Relaxed structures: amorphous Si94Al6 oxynitride with 28% N

A learned potential made each cell by melting and quenching, and DFT then relaxed it at 0 K.

A cell of the glass, with its volume free (Al2N18O46Si35), relaxed in r2SCAN+rVV10:
101
Lattice="11.3508 0 0 0 11.3508 0 0 0 11.3508" pbc="T T T"
Si 0.292 0.393 0.177
N 9.492 6.348 0.173
O 8.714 1.589 0.491
N 0.94 10.204 0.642
N 10.64 3.784 0.732
O 1.956 3.411 0.752
Si 4.516 11.145 1.084
O 10.12 8.685 1.172
Si 9.891 2.322 1.348
O 11.138 1.28 1.448
O 3.759 1.196 1.535
Si 0.811 4.197 1.548
O 3.507 9.925 1.516
O 1.27 5.754 1.596
Si 9.528 7.232 1.606
N 5.914 0.213 1.974
Si 1.957 9.747 1.985
O 8.051 7.542 2.227
O 8.411 10.235 2.505
Si 4.92 1.495 2.736
O 9.504 2.72 2.914
N 10.526 6.629 2.853
Si 0.906 6.768 2.852
N 1.605 8.336 2.882
N 5.621 2.909 3.12
O 0.627 3.663 3.059
Si 7.017 10.963 3.067
Si 7.918 8.821 3.237
O 1.784 10.949 3.162
O 6.465 9.462 3.614
Si 10.847 2.865 3.891
Al 7.071 2.546 3.995
O 4.387 0.539 4.055
N 7.518 0.779 4.23
O 0.016 1.391 4.188
Si 0.904 0.1 4.442
N 1.561 6.431 4.424
Al 9.911 7.068 4.453
N 8.792 8.391 4.613
Si 3.392 10.807 4.641
Si 2.28 8.062 4.692
N 3.472 9.2 4.774
O 11.275 10.345 5.11
O 7.841 3.498 5.253
O 10.616 3.663 5.272
N 2.216 0.337 5.519
Si 7.913 0.317 5.791
O 10.613 6.649 5.911
Si 0.852 6.362 6.016
O 7.498 10.153 6.11
Si 8.478 8.899 6.188
O 9.477 0.52 6.315
O 5.904 4.735 6.517
N 1.807 7.735 6.494
Si 7.392 4.182 6.591
Si 10.636 10.729 6.587
O 1.036 2.376 6.728
Si 0 3.575 6.725
O 6.941 1.091 6.839
O 7.631 7.731 6.876
Si 1.782 0.984 7.016
O 9.828 9.383 7.037
N 0.832 5.006 7.117
O 3.743 6.076 7.162
N 8.383 5.259 7.508
O 0.515 11.334 7.513
Si 4.995 5.289 7.75
Si 2.8 7.265 7.786
O 3.099 1.408 7.907
O 10.242 3.254 7.896
O 7.611 3.111 7.999
Si 7.665 6.701 8.084
Si 7.055 1.557 8.35
O 4.44 3.896 8.41
Si 8.992 4.033 8.53
N 5.998 6.498 8.587
O 3.83 8.224 8.604
Si 4.13 2.335 8.807
Si 0.956 5.242 8.822
O 6.147 9.482 8.807
O 5.58 1.621 8.947
O 1.914 6.538 8.978
Si 5.352 8.032 9.143
O 8.643 7.352 9.198
O 8.161 0.965 9.348
O 1.457 3.862 9.535
N 10.787 5.572 9.575
Si 10.001 7.064 10.021
O 8.8 3.989 10.129
O 10.933 8.377 10.122
O 3.5 2.387 10.279
Si 6.143 9.859 10.428
O 1.094 1.405 10.55
Si 1.988 2.772 10.633
Si 8.651 0.296 10.78
O 5.641 8.302 10.767
N 10.23 10.995 10.814
O 4.957 10.867 10.888
Si 9.963 4.822 10.957
O 7.568 10.434 10.973
Si 10.857 9.469 11.342

A cell of the glass, with its volume free (Al2N18O46Si35), relaxed in r2SCAN+rVV10:
101
Lattice="11.1302 0 0 0 11.1302 0 0 0 11.1302" pbc="T T T"
Al 6.374 4.729 0.005
Si 10.702 1.495 0.142
Si 5.796 2.034 0.335
N 9.486 2.709 0.281
Si 10.646 6.191 0.345
O 6.39 6.455 0.295
O 9.027 6.352 0.479
Si 5.347 10.048 0.464
Si 1.785 7.846 0.831
Si 3.91 0.688 0.933
N 2.69 6.358 0.906
O 0.228 7.46 1.047
O 11.117 4.798 1.055
N 5.701 0.451 1.181
N 6.29 3.35 1.323
N 5.047 8.607 1.321
N 0.317 1.999 1.636
Si 10.39 3.439 1.56
O 2.752 0.77 1.971
O 2.394 8.784 1.99
Si 2.803 5.933 2.544
O 3.33 4.418 2.566
Si 3.928 8.551 2.63
Si 1.471 1.366 2.741
Si 6.378 3.174 2.995
O 9.693 3.721 2.988
O 1.312 6.092 3.205
O 3.824 7.008 3.238
O 7.629 2.212 3.527
O 4.923 2.544 3.516
O 0.975 0.066 3.567
Si 3.512 3.333 3.743
N 4.321 9.759 3.665
O 2.155 2.43 3.773
O 6.636 4.594 3.824
O 0.348 8.61 3.902
Si 8.994 2.848 4.171
Si 0.548 7.026 4.267
O 10.192 6.521 4.648
Si 0.878 9.97 4.585
O 10.21 1.91 4.743
O 3.618 4.185 5.107
Si 3.823 9.823 5.171
Si 7.228 4.761 5.347
O 8.505 3.741 5.439
O 1.549 6.966 5.551
N 2.174 9.584 5.625
O 10.911 10.547 5.67
O 7.843 6.197 5.779
Si 9.268 6.972 5.928
Si 10.377 0.99 6.064
O 8.998 8.54 6.113
O 3.995 8.156 6.335
Si 4.476 3.886 6.442
O 6.017 4.359 6.353
N 4.762 10.585 6.392
Si 2.269 8.049 6.482
N 8.923 0.383 6.571
O 4.327 2.261 6.633
Al 9.672 9.876 6.927
Si 5.127 0.961 7.134
O 6.659 1.442 7.177
O 0.349 1.487 7.162
O 10.168 6.654 7.24
Si 4.774 9.198 7.409
O 3.733 4.746 7.593
O 0.962 5.051 7.612
Si 7.962 0.81 7.849
O 6.196 8.641 7.86
N 1.726 7.584 8.064
Si 0.286 6.405 8.237
O 2.164 2.885 8.327
Si 2.296 4.459 8.289
Si 1.232 1.607 8.529
O 10.504 10.193 8.491
O 3.665 9.315 8.562
O 4.95 0.558 8.692
O 2.352 0.478 8.856
N 7.976 10.386 8.885
N 8.946 1.599 9.015
Si 7.255 8.87 9.07
O 8.056 7.479 9.315
Si 2.82 8.145 9.314
Si 9.511 11.046 9.464
Si 3.725 0.61 9.725
O 2.273 5.149 9.748
N 10.552 6.19 9.726
O 0.453 1.761 9.933
N 7.912 4.571 9.916
Si 8.753 6.099 9.986
N 4.116 7.178 9.98
Si 8.366 2.879 10.099
O 6.841 2.195 10.245
O 6.229 9.029 10.437
O 1.825 8.545 10.509
O 4.676 4.637 10.695
Si 3.494 5.684 10.665
N 4.102 1.914 10.875
N 3.821 10.497 10.921
O 10.053 0.002 11.007
Si 5.366 7.605 11.107

A cell of the glass, with its volume free (Al2N18O46Si35), relaxed in r2SCAN+rVV10:
101
Lattice="10.7543 0 0 0 10.7543 0 0 0 10.7543" pbc="T T T"
N 7.99 8.733 0.148
Si 0.487 0.812 0.188
O 10.644 10.027 0.153
Si 5.109 8.83 0.253
N 3.61 9.544 0.35
O 0.945 5.145 0.505
Si 5.005 5.815 0.514
N 3.512 5.098 0.811
N 8.894 5.423 0.816
O 7.822 1.104 1.141
N 3.078 2.36 1.338
O 1.413 8.197 1.276
O 0.765 1.265 1.711
Si 2.737 9.02 1.747
O 6.004 8.767 1.809
Si 7.846 8.914 1.822
O 5.655 6.171 1.959
Si 3.333 3.905 2.068
Si 9.021 6.107 2.406
Si 2.279 1.234 2.496
O 3.714 7.985 2.588
O 2.407 10.346 2.559
Si 5.247 7.508 2.749
Si 7.755 1.032 2.761
O 10.595 6.034 2.787
N 8.595 7.722 2.803
O 1.964 4.306 2.881
O 4.692 3.753 2.99
N 8.244 10.12 3.038
O 6.231 1.477 3.174
O 8.086 5.097 3.239
N 8.791 2.211 3.412
Si 0.718 5.002 3.67
N 3.498 1.549 3.814
Si 4.996 2.336 3.802
O 1.176 1.725 3.952
Si 8.573 3.83 4.086
O 5.944 7.261 4.124
Si 10.346 2.186 4.168
Si 8.887 8.834 4.192
N 10.318 3.886 4.299
O 1.336 5.81 4.929
Si 2.477 2.063 5.032
O 10.397 8.764 4.967
O 7.511 3.893 5.3
O 5.28 2.628 5.388
O 2.544 3.603 5.415
O 10.083 1.401 5.533
N 7.808 8.66 5.518
Si 6.259 7.835 5.592
O 2.29 9.498 5.585
O 5.087 8.876 5.866
Si 1.897 4.88 6.149
Si 0.862 8.829 6.127
Si 6.56 3.011 6.311
O 2.29 1.326 6.421
O 7.466 1.676 6.501
O 6.465 6.691 6.697
Si 9.044 1.41 6.774
O 3.06 5.656 6.925
Si 2.269 10.552 6.902
Si 7.981 9.39 7.042
O 0.734 4.377 7.142
O 8.936 5.116 7.123
O 1.31 7.533 7.053
O 9.023 10.595 7.061
O 0.723 10.064 7.245
Al 4.794 9.254 7.526
Al 7.298 5.486 7.577
O 9.618 2.572 7.747
O 6.528 9.877 7.727
N 6.267 3.868 7.764
Si 10.031 4.161 7.784
Si 2.669 6.938 7.86
O 3.971 7.809 8.099
N 3.464 10.387 8.107
N 8.358 8.595 8.484
O 7.88 6.112 9.35
O 2.262 6.227 9.296
Si 5.962 3.362 9.4
O 10.115 4.578 9.358
Si 7.389 9.739 9.444
O 7.951 0.5 9.452
O 1.663 8.913 9.506
Si 2.766 10.123 9.639
O 2.382 3.561 9.674
O 4.684 2.365 9.763
Si 8.674 7.61 9.766
N 7.642 3.114 10.048
O 5.841 9.781 9.98
N 2.027 0.877 10.086
N 10.293 7.277 10.216
Si 3.096 2.255 10.368
N 5.985 4.777 10.433
Si 2.295 5.03 10.363
Si 8.407 1.661 10.476
O 10.025 1.775 10.464
Si 7.701 4.784 10.509
Si 10.333 5.597 10.585
O 5.021 7.289 10.569
Si 0.587 8.563 10.658

A cell of the glass, with its volume free (Al3N17O45Si33), relaxed in r2SCAN+rVV10:
98
Lattice="10.9024 0 0 0 10.9024 0 0 0 10.9024" pbc="T T T"
Si 1.948 0.709 0.075
O 7.56 1.113 0.227
O 6.749 6.815 0.271
Si 5.814 5.538 0.413
Si 7.325 8.294 0.41
O 2.397 4.711 0.734
N 3.473 0.297 0.755
Si 3.036 6.174 1.029
Si 1.69 3.309 1.114
O 6.614 4.358 1.169
Si 10.1 5.197 1.207
O 0.136 6.529 1.206
O 0.84 0.372 1.264
O 4.606 6.037 1.383
N 0.08 3.719 1.508
Si 10.424 10.345 1.515
O 4.918 2.424 1.749
Si 7.593 0.809 1.8
O 7.709 8.363 2.028
Si 3.755 1.339 2.113
O 0.114 8.954 2.131
O 6.309 10.738 2.193
Si 6.11 3.355 2.318
N 2.455 7.248 2.282
Si 0.743 7.472 2.37
N 8.924 10.723 2.363
N 2.385 2.386 2.49
N 7.376 2.258 2.668
O 9.403 5.042 2.718
Si 10.443 3.819 3.152
O 3.115 4.797 3.19
Si 8.122 9.392 3.206
O 4.44 8.8 3.266
Si 5.324 10.146 3.334
O 4.257 0.479 3.473
O 5.639 4.263 3.604
Si 3.365 7.657 3.729
Si 2.339 3.491 3.801
O 0.291 6.867 3.829
O 9.698 2.651 3.937
Si 8.162 2.245 4.146
O 0.836 3.983 4.136
Si 4.301 4.826 4.31
O 9.105 8.726 4.277
O 6.662 9.583 4.262
O 8.212 0.776 4.794
N 4.164 6.468 4.813
O 2.219 8.22 4.776
O 7.339 3.166 5.17
N 3.43 3.477 5.175
Si 0.929 7.313 5.243
Si 9.137 8.544 5.904
Al 6.49 9.191 6.169
N 10.673 8.005 6.293
Si 8.057 0.514 6.397
Si 4.656 6.953 6.411
N 7.745 7.706 6.424
O 4.922 8.524 6.358
O 1.336 6.234 6.468
O 8.889 10.045 6.506
N 6.432 0.093 6.727
Si 3.157 3.009 6.772
Si 7.558 3.202 6.772
N 5.777 5.781 6.909
O 8.173 4.681 6.98
O 1.677 10.492 6.977
O 8.544 1.915 7.115
O 1.719 2.289 7.133
Si 7.403 6.166 7.168
O 3.876 1.394 7.308
O 6.144 2.716 7.5
Si 0.474 7.124 7.609
Si 2.253 0.886 7.775
Si 5.564 1.151 7.753
O 3.58 4.011 7.888
O 3.795 6.751 7.946
Al 4.758 5.162 8.324
Si 1.144 9.75 8.37
N 1.591 8.125 8.459
O 10.452 9.615 8.505
O 10.334 6.474 8.647
O 7.714 6.284 8.761
O 8.153 10.567 9.037
Si 3.091 7.722 9.126
N 1.824 0.173 9.311
N 5.506 0.652 9.34
O 3.873 9.057 9.442
Si 9.022 6.567 9.646
Si 9.325 9.617 9.64
O 5.267 5.035 9.917
Si 6.93 0.058 10.033
N 8.772 8.144 10.287
Al 4.599 10.274 10.431
O 2.889 6.844 10.452
O 1.84 2.327 10.746
O 9.216 5.39 10.775
N 6.335 9.554 10.793
O 9.953 10.376 10.886

A cell of the glass, with its volume free (Al2N18O46Si35), relaxed in r2SCAN+rVV10:
101
Lattice="11.1508 0 0 0 11.1508 0 0 0 11.1508" pbc="T T T"
Si 4.483 8.785 0.245
Si 6.45 6.657 0.49
Al 1.419 7.713 0.557
Si 2.576 2.643 0.693
O 3.015 8.306 0.675
O 4.6 10.376 0.667
O 5.649 7.948 1.07
O 5.769 3.555 1.231
Si 1.328 5.285 1.442
Si 10.34 0.617 1.504
O 3.562 1.634 1.493
N 8.85 1.442 1.713
N 1.447 3.61 1.702
N 7.328 5.755 1.683
Si 4.494 0.35 1.834
O 7.766 10.103 1.924
O 6.008 0.879 2.146
O 8.985 7.824 2.107
Si 7.555 0.503 2.314
Si 6.473 4.415 2.396
N 10.437 10.219 2.391
N 1.334 6.63 2.464
N 0.488 1.185 2.582
Si 9.008 9.332 2.646
Si 8.332 6.514 2.802
Si 0.708 2.79 3.104
O 3.851 10.871 3.186
Al 8.796 2.475 3.26
O 7.475 3.57 3.3
O 5.405 5.275 3.301
O 9.62 5.762 3.398
N 10.344 3.269 3.745
Si 0.193 11.019 3.661
O 8.017 0.835 3.976
Si 1.137 6.796 4.162
O 1.817 2.993 4.273
N 7.438 6.917 4.29
N 8.639 9.387 4.335
O 1.534 10.406 4.417
Si 5.844 6.275 4.506
Si 10.15 4.749 4.56
O 4.787 7.48 4.591
O 0.004 8.002 4.58
Si 3.141 10.809 4.628
O 4.784 2.986 4.699
O 10.366 0.191 4.921
N 0.601 5.33 4.92
Si 8.776 10.935 5.148
Si 8.408 7.989 5.184
N 2.196 7.586 5.407
O 3.287 1.004 5.51
Si 1.661 4.083 5.476
O 3.788 9.665 5.532
Si 4.688 1.78 5.824
O 3.106 4.742 5.813
O 9.11 4.716 5.805
O 5.686 5.354 5.842
Si 3.819 8.063 5.753
O 5.852 0.699 5.902
Si 4.622 4.139 5.886
Si 0.831 8.468 5.935
O 9.336 7.553 6.347
O 0.998 3.289 6.704
N 8.228 10.831 6.657
N 4.814 2.957 7.128
Si 6.769 0.188 7.193
N 4.44 7.772 7.301
Si 8.737 4.619 7.427
N 0.148 8.774 7.415
O 7.287 3.949 7.67
Si 10.14 7.368 7.89
O 5.817 10.222 7.923
O 9.864 3.621 7.984
Si 0.244 3.229 8.134
O 6.958 7.88 8.096
Si 6.152 2.922 8.214
O 6.75 1.428 8.263
N 8.904 6.056 8.256
Si 5.584 8.685 8.259
O 0.313 6.471 8.421
O 2.398 8.705 8.557
Si 3.523 7.603 8.74
O 0.138 1.776 8.764
O 9.367 8.299 9.027
Si 0.943 9.19 8.988
O 2.859 6.167 9.068
Si 8.091 7.275 9.075
O 1.13 4.119 9.156
O 1.164 10.757 9.214
Si 1.322 5.69 9.432
O 5.711 3.347 9.717
N 4.732 8.366 9.733
Si 0.677 0.91 9.982
O 0.567 8.563 10.436
O 7.538 7.113 10.559
O 1.835 1.724 10.761
Si 5.082 4.066 10.995
O 5.357 5.659 10.955
O 10.717 0.541 11.099
O 3.488 3.778 11.12
N 1.16 5.964 11.108

A cell of the glass, with its volume free (Al2N18O46Si35), relaxed in r2SCAN+rVV10:
101
Lattice="10.8955 0 0 0 10.8955 0 0 0 10.8955" pbc="T T T"
Si 5.256 0.91 0.107
Si 0.394 3.522 0.147
N 0.922 1.676 0.192
O 10.042 7.999 0.298
O 2.466 10.019 0.409
N 6.818 0.304 0.488
O 4.83 8.721 0.693
Si 10.632 0.537 0.907
Al 2.348 0.687 1.118
O 7.848 4.806 1.07
Si 4.704 4.939 1.057
O 3.109 5.118 1.24
N 4.065 1.186 1.309
N 9.345 1.452 1.436
O 0.689 4.233 1.567
N 5.611 6.281 1.648
O 8.741 9.843 1.628
Si 7.956 0.412 1.7
Si 9.303 8.297 1.699
O 5.084 3.619 1.979
Si 4.963 7.823 2.01
Si 7.21 5.866 2.098
O 0.804 10.671 2.06
Si 2.101 4.556 2.401
N 8.107 7.31 2.401
Si 4.198 2.354 2.527
O 3.462 7.658 2.549
O 10.544 8.34 2.712
N 2.552 2.89 2.816
Si 9.336 2.072 3.04
O 5.922 8.641 3.072
N 7.785 1.183 3.252
Si 0.603 9.475 3.319
O 10.893 1.822 3.442
O 7.03 5.084 3.498
O 9.11 3.562 3.613
Si 7.343 8.19 3.716
N 2.091 5.536 3.778
N 4.912 1.547 3.884
Si 2.716 7.118 3.883
Si 1.433 2.308 4.011
N 1.64 8.47 4.238
O 8.3 9.369 4.262
Si 6.549 1.537 4.392
O 10.661 10.38 4.383
Si 7.895 4.171 4.491
O 2.256 1.036 4.612
O 1.025 3.479 5.004
O 7.113 7.364 5.04
Si 3.827 0.862 5.065
O 7.004 2.95 5.061
O 3.99 10.159 5.229
N 3.788 7.247 5.259
Si 9.521 9.675 5.283
O 6.602 0.478 5.64
Si 1.633 4.849 5.695
O 8.37 5.113 5.717
Si 0.971 8.001 5.808
O 1.065 6.403 5.936
O 10.284 8.415 5.967
N 3.343 4.506 6.112
Si 3.674 8.801 6.06
O 5.849 5.559 6.223
Si 7.296 6.251 6.169
Si 4.272 5.924 6.293
O 4.116 1.754 6.373
O 8.979 10.674 6.433
N 2.092 8.799 6.849
Si 7.533 0.311 6.932
Si 3.868 3.179 7.115
O 0.884 4.402 7.201
O 4.853 8.765 7.203
O 7.779 6.99 7.497
O 5.204 3.602 7.939
O 4.053 6.387 7.855
O 2.73 2.784 8.191
N 7.175 0.688 8.418
Si 1.247 3.395 8.354
O 0.258 2.051 8.505
Si 4.57 7.774 8.48
Si 1.85 9.096 8.506
O 1.709 10.738 8.753
O 0.365 8.512 8.93
Si 7.601 7.426 9.043
O 5.981 7.62 9.292
N 3.252 8.473 9.337
N 8.365 8.912 9.405
Si 0.623 0.801 9.465
Si 5.754 3.607 9.45
O 7.363 3.839 9.487
Al 7.445 10.494 9.75
O 1.289 4.08 9.837
O 8.318 6.219 9.886
Si 10.014 8.975 9.882
O 4.682 10.662 9.98
O 5.361 2.255 10.167
N 10.364 10.653 10.283
Si 8.365 4.682 10.432
O 5.071 4.764 10.385
O 9.767 3.868 10.568
Si 3.78 9.451 10.609
